Relaxed structures from a DFT study of the reaction SiH3* → SiH2* + H* (decomposition of an adsorbed fragment; the group's H moves to a surface Si atom that is three or more bonds from its site, and its Si atom bonds to a surface Si atom that is two bonds from its site) at the two atoms of one dimer (Si-SiH3 and Si-H) on otherwise clean Si(001)-2×1, with one C atom just under the site

They can include metastable forms and reference structures, such as a clean host or a free molecule. Learned potentials proposed many of the starting structures, and made any amorphous part.

A slab (CH36Si112), relaxed in r2SCAN+rVV10 with the first 64 atoms held:
149
Lattice="15.3748 0 0 0 15.3748 0 0 0 25" pbc="T T F"
H 1.922 0.789 6
H 5.766 0.789 6
H 9.609 0.789 6
H 13.453 0.789 6
H 1.922 3.055 6
H 5.766 3.055 6
H 9.609 3.055 6
H 13.453 3.055 6
H 1.922 4.633 6
H 5.766 4.633 6
H 9.609 4.633 6
H 13.453 4.633 6
H 1.922 6.899 6
H 5.766 6.899 6
H 9.609 6.899 6
H 13.453 6.899 6
H 1.922 8.476 6
H 5.766 8.476 6
H 9.609 8.476 6
H 13.453 8.476 6
H 1.922 10.742 6
H 5.766 10.742 6
H 9.609 10.742 6
H 13.453 10.742 6
H 1.922 12.32 6
H 5.766 12.32 6
H 9.609 12.32 6
H 13.453 12.32 6
H 1.922 14.586 6
H 5.766 14.586 6
H 9.609 14.586 6
H 13.453 14.586 6
Si 1.922 1.922 6.968
Si 5.766 1.922 6.968
Si 9.609 1.922 6.968
Si 13.453 1.922 6.968
Si 1.922 5.766 6.968
Si 5.766 5.766 6.968
Si 9.609 5.766 6.968
Si 13.453 5.766 6.968
Si 1.922 9.609 6.968
Si 5.766 9.609 6.968
Si 9.609 9.609 6.968
Si 13.453 9.609 6.968
Si 1.922 13.453 6.968
Si 5.766 13.453 6.968
Si 9.609 13.453 6.968
Si 13.453 13.453 6.968
Si 0 1.922 8.327
Si 3.844 1.922 8.327
Si 7.687 1.922 8.327
Si 11.531 1.922 8.327
Si 0 5.766 8.327
Si 3.844 5.766 8.327
Si 7.687 5.766 8.327
Si 11.531 5.766 8.327
Si 0 9.609 8.327
Si 3.844 9.609 8.327
Si 7.687 9.609 8.327
Si 11.531 9.609 8.327
Si 0 13.453 8.327
Si 3.844 13.453 8.327
Si 7.687 13.453 8.327
Si 11.531 13.453 8.327
Si 3.859 -0.001 9.684
Si 7.632 -0.001 9.691
Si 11.526 0.004 9.705
Si 15.304 0.001 9.684
Si 0.002 3.846 9.689
Si 7.672 3.832 9.656
Si 3.925 3.852 9.682
Si 11.592 3.85 9.685
Si 3.887 7.677 9.691
Si 7.647 7.699 9.665
Si 11.56 7.684 9.685
Si 15.339 7.686 9.676
Si 3.89 11.533 9.676
Si 7.657 11.533 9.679
Si 11.563 11.525 9.7
Si 15.336 11.53 9.693
Si 1.98 3.849 10.946
Si 9.619 3.85 10.92
Si 1.918 7.673 10.943
Si 9.591 7.69 10.94
Si 1.936 11.53 10.937
Si 1.886 15.371 10.936
Si 9.565 0.006 11
Si 9.599 11.52 10.969
Si 13.416 0.008 11.149
Si 13.489 3.843 11.13
Si 5.825 3.854 11.13
Si 5.787 7.675 11.133
Si 13.452 7.693 11.116
Si 5.775 11.542 11.123
Si 5.737 15.369 11.137
Si 13.451 11.52 11.162
Si 9.461 5.759 12.229
Si 1.919 1.918 12.26
Si 9.541 1.968 12.29
Si 2.04 5.763 12.292
Si 1.912 9.603 12.255
Si 9.552 9.592 12.284
Si 9.552 13.436 12.305
Si 1.908 13.451 12.267
Si 5.751 1.926 12.52
Si 6.111 5.766 12.535
Si 13.497 5.774 12.506
Si 5.741 9.614 12.503
Si 5.753 13.451 12.548
Si 13.453 1.94 12.562
Si 13.435 9.581 12.566
Si 13.445 13.457 12.557
C 7.903 5.77 13.355
Si 11.399 5.764 13.649
Si 0.119 1.825 13.811
Si 3.742 2.024 13.783
Si 7.736 2.025 13.805
Si 11.391 2.005 13.787
Si 3.962 5.667 13.8
Si 0.165 5.874 13.791
Si 0.11 9.483 13.803
Si 7.722 9.477 13.781
Si 11.365 9.554 13.782
Si 3.733 9.715 13.769
Si 3.727 13.339 13.794
Si 11.406 13.403 13.803
Si 7.763 13.488 13.828
Si 0.1 13.562 13.812
Si 2.863 -0.001 14.537
Si 1.04 3.853 14.53
Si 2.944 7.652 14.51
Si 0.984 11.523 14.527
Si 10.449 0.024 14.553
Si 8.217 4.278 14.626
Si 8.242 7.255 14.625
Si 10.611 3.954 14.852
Si 10.64 7.583 14.888
Si 10.71 11.477 14.948
Si 8.315 11.459 15.002
Si 8.239 0.078 15.143
Si 3.279 3.857 15.226
Si 3.209 11.518 15.247
Si 0.637 0.004 15.265
Si 0.711 7.673 15.253
Si 7.471 5.775 16.312
H 11.009 7.539 16.333
H 5.983 5.782 16.413
H 7.822 11.463 16.409
H 8.056 5.779 17.678

A slab (CH36Si112), relaxed in r2SCAN+rVV10 with the first 64 atoms held:
149
Lattice="15.3748 0 0 0 15.3748 0 0 0 25" pbc="T T F"
H 1.922 0.789 6
H 5.766 0.789 6
H 9.609 0.789 6
H 13.453 0.789 6
H 1.922 3.055 6
H 5.766 3.055 6
H 9.609 3.055 6
H 13.453 3.055 6
H 1.922 4.633 6
H 5.766 4.633 6
H 9.609 4.633 6
H 13.453 4.633 6
H 1.922 6.899 6
H 5.766 6.899 6
H 9.609 6.899 6
H 13.453 6.899 6
H 1.922 8.476 6
H 5.766 8.476 6
H 9.609 8.476 6
H 13.453 8.476 6
H 1.922 10.742 6
H 5.766 10.742 6
H 9.609 10.742 6
H 13.453 10.742 6
H 1.922 12.32 6
H 5.766 12.32 6
H 9.609 12.32 6
H 13.453 12.32 6
H 1.922 14.586 6
H 5.766 14.586 6
H 9.609 14.586 6
H 13.453 14.586 6
Si 1.922 1.922 6.968
Si 5.766 1.922 6.968
Si 9.609 1.922 6.968
Si 13.453 1.922 6.968
Si 1.922 5.766 6.968
Si 5.766 5.766 6.968
Si 9.609 5.766 6.968
Si 13.453 5.766 6.968
Si 1.922 9.609 6.968
Si 5.766 9.609 6.968
Si 9.609 9.609 6.968
Si 13.453 9.609 6.968
Si 1.922 13.453 6.968
Si 5.766 13.453 6.968
Si 9.609 13.453 6.968
Si 13.453 13.453 6.968
Si 0 1.922 8.327
Si 3.844 1.922 8.327
Si 7.687 1.922 8.327
Si 11.531 1.922 8.327
Si 0 5.766 8.327
Si 3.844 5.766 8.327
Si 7.687 5.766 8.327
Si 11.531 5.766 8.327
Si 0 9.609 8.327
Si 3.844 9.609 8.327
Si 7.687 9.609 8.327
Si 11.531 9.609 8.327
Si 0 13.453 8.327
Si 3.844 13.453 8.327
Si 7.687 13.453 8.327
Si 11.531 13.453 8.327
Si 3.855 -0.001 9.684
Si 7.626 0.001 9.686
Si 11.531 0.004 9.7
Si 15.299 0 9.687
Si 0.003 3.846 9.689
Si 7.671 3.832 9.655
Si 3.926 3.853 9.683
Si 11.596 3.85 9.683
Si 3.885 7.676 9.695
Si 7.638 7.697 9.659
Si 11.56 7.685 9.684
Si 15.333 7.687 9.681
Si 3.892 11.533 9.678
Si 7.664 11.532 9.684
Si 11.569 11.525 9.703
Si 15.334 11.53 9.696
Si 1.981 3.849 10.946
Si 9.62 3.851 10.913
Si 1.914 7.673 10.946
Si 9.58 7.687 10.921
Si 1.936 11.53 10.938
Si 1.883 15.37 10.939
Si 9.564 0.015 10.978
Si 9.607 11.522 10.977
Si 13.491 3.843 11.129
Si 5.827 3.853 11.131
Si 5.789 7.67 11.139
Si 13.446 7.699 11.127
Si 5.782 11.541 11.124
Si 5.735 15.371 11.135
Si 13.411 0.004 11.159
Si 13.452 11.519 11.173
Si 9.473 5.764 12.217
Si 1.918 1.919 12.261
Si 9.543 1.963 12.272
Si 2.042 5.762 12.293
Si 1.91 9.604 12.258
Si 9.582 9.581 12.283
Si 1.908 13.45 12.268
Si 9.58 13.456 12.297
Si 5.753 1.925 12.521
Si 6.122 5.76 12.544
Si 13.494 5.773 12.507
Si 5.738 9.614 12.507
Si 5.75 13.452 12.547
Si 13.445 1.94 12.563
Si 13.416 9.585 12.589
Si 13.428 13.454 12.576
C 7.925 5.753 13.359
Si 11.393 5.768 13.641
Si 0.114 1.827 13.811
Si 3.742 2.025 13.783
Si 7.745 2.016 13.795
Si 11.376 2.006 13.778
Si 3.965 5.665 13.803
Si 0.164 5.873 13.791
Si 7.718 9.425 13.786
Si 0.105 9.487 13.805
Si 11.343 9.601 13.827
Si 3.731 9.716 13.773
Si 3.727 13.341 13.8
Si 11.388 13.351 13.836
Si 0.097 13.559 13.812
Si 7.763 13.553 13.823
Si 2.862 0.001 14.537
Si 10.465 0.007 14.548
Si 1.039 3.853 14.531
Si 2.945 7.65 14.511
Si 0.987 11.524 14.532
Si 8.236 4.26 14.628
Si 8.28 7.221 14.638
Si 8.639 11.467 14.574
Si 10.632 3.959 14.898
Si 10.672 7.589 14.897
Si 8.253 0.098 15.186
Si 3.279 3.856 15.226
Si 0.713 7.674 15.248
Si 10.852 11.479 15.203
Si 0.636 0.005 15.26
Si 3.215 11.519 15.253
H 11.023 3.992 16.337
Si 7.472 5.752 16.314
H 11.028 7.508 16.345
H 5.983 5.77 16.4
H 8.043 5.754 17.686

A slab (CH36Si112), relaxed in r2SCAN+rVV10 with the first 64 atoms held:
149
Lattice="15.3748 0 0 0 15.3748 0 0 0 25" pbc="T T F"
H 1.922 0.789 6
H 5.766 0.789 6
H 9.609 0.789 6
H 13.453 0.789 6
H 1.922 3.055 6
H 5.766 3.055 6
H 9.609 3.055 6
H 13.453 3.055 6
H 1.922 4.633 6
H 5.766 4.633 6
H 9.609 4.633 6
H 13.453 4.633 6
H 1.922 6.899 6
H 5.766 6.899 6
H 9.609 6.899 6
H 13.453 6.899 6
H 1.922 8.476 6
H 5.766 8.476 6
H 9.609 8.476 6
H 13.453 8.476 6
H 1.922 10.742 6
H 5.766 10.742 6
H 9.609 10.742 6
H 13.453 10.742 6
H 1.922 12.32 6
H 5.766 12.32 6
H 9.609 12.32 6
H 13.453 12.32 6
H 1.922 14.586 6
H 5.766 14.586 6
H 9.609 14.586 6
H 13.453 14.586 6
Si 1.922 1.922 6.968
Si 5.766 1.922 6.968
Si 9.609 1.922 6.968
Si 13.453 1.922 6.968
Si 1.922 5.766 6.968
Si 5.766 5.766 6.968
Si 9.609 5.766 6.968
Si 13.453 5.766 6.968
Si 1.922 9.609 6.968
Si 5.766 9.609 6.968
Si 9.609 9.609 6.968
Si 13.453 9.609 6.968
Si 1.922 13.453 6.968
Si 5.766 13.453 6.968
Si 9.609 13.453 6.968
Si 13.453 13.453 6.968
Si 0 1.922 8.327
Si 3.844 1.922 8.327
Si 7.687 1.922 8.327
Si 11.531 1.922 8.327
Si 0 5.766 8.327
Si 3.844 5.766 8.327
Si 7.687 5.766 8.327
Si 11.531 5.766 8.327
Si 0 9.609 8.327
Si 3.844 9.609 8.327
Si 7.687 9.609 8.327
Si 11.531 9.609 8.327
Si 0 13.453 8.327
Si 3.844 13.453 8.327
Si 7.687 13.453 8.327
Si 11.531 13.453 8.327
Si 15.285 0.001 9.693
Si 7.672 3.841 9.678
Si 15.364 3.847 9.696
Si 3.931 3.859 9.697
Si 11.567 3.861 9.712
Si 3.884 7.666 9.689
Si 7.635 7.693 9.656
Si 11.577 7.663 9.67
Si 15.341 7.681 9.68
Si 3.883 11.542 9.66
Si 7.66 11.539 9.666
Si 11.609 11.547 9.664
Si 15.35 11.533 9.687
Si 3.852 15.368 9.691
Si 7.624 15.367 9.696
Si 11.509 15.367 9.718
Si 1.873 -0.002 10.938
Si 1.973 3.85 10.948
Si 1.921 7.673 10.948
Si 9.594 7.66 10.884
Si 1.944 11.532 10.937
Si 9.645 11.595 10.882
Si 9.593 3.887 10.992
Si 9.541 15.345 11.024
Si 13.475 3.844 11.149
Si 5.783 7.642 11.133
Si 13.456 7.676 11.122
Si 13.474 11.53 11.149
Si 5.762 11.563 11.087
Si 5.734 15.35 11.149
Si 13.393 0.007 11.174
Si 5.837 3.877 11.17
Si 9.728 9.632 12.05
Si 1.902 1.921 12.264
Si 9.55 1.942 12.291
Si 2.029 5.762 12.297
Si 9.481 5.829 12.342
Si 1.948 9.606 12.257
Si 1.894 13.451 12.268
Si 5.726 9.622 12.406
Si 9.525 13.4 12.363
Si 5.728 1.916 12.514
Si 13.465 5.769 12.543
Si 13.483 9.587 12.531
Si 13.408 1.944 12.592
Si 6.099 5.783 12.642
Si 5.752 13.426 12.579
Si 13.42 13.443 12.575
Si 7.855 9.538 13.341
C 7.876 5.84 13.601
Si 11.382 5.734 13.749
Si 11.408 9.577 13.684
Si 0.094 1.831 13.813
Si 7.711 1.931 13.788
Si 3.724 2.018 13.788
Si 11.339 2.066 13.834
Si 3.932 5.661 13.828
Si 0.155 5.875 13.801
Si 0.137 9.49 13.789
Si 3.774 9.715 13.775
Si 3.711 13.331 13.797
Si 11.378 13.363 13.841
Si 0.085 13.557 13.817
Si 7.734 13.352 13.936
Si 8.529 4.14 14.281
Si 1.026 3.852 14.54
Si 2.946 7.664 14.517
Si 0.996 11.527 14.529
Si 2.843 15.365 14.536
Si 10.471 0.017 14.563
Si 8.322 7.586 14.578
Si 10.702 7.668 14.863
Si 8.325 11.156 14.991
Si 10.72 11.393 14.995
Si 8.263 0.011 15.139
Si 10.69 3.961 15.143
Si 3.264 3.842 15.245
Si 0.714 7.685 15.25
Si 0.619 0.006 15.26
Si 3.223 11.513 15.255
H 6.027 9.285 16.131
H 11.062 7.743 16.31
Si 7.514 9.194 16.254
H 11.289 11.345 16.373
H 7.834 9.044 17.705
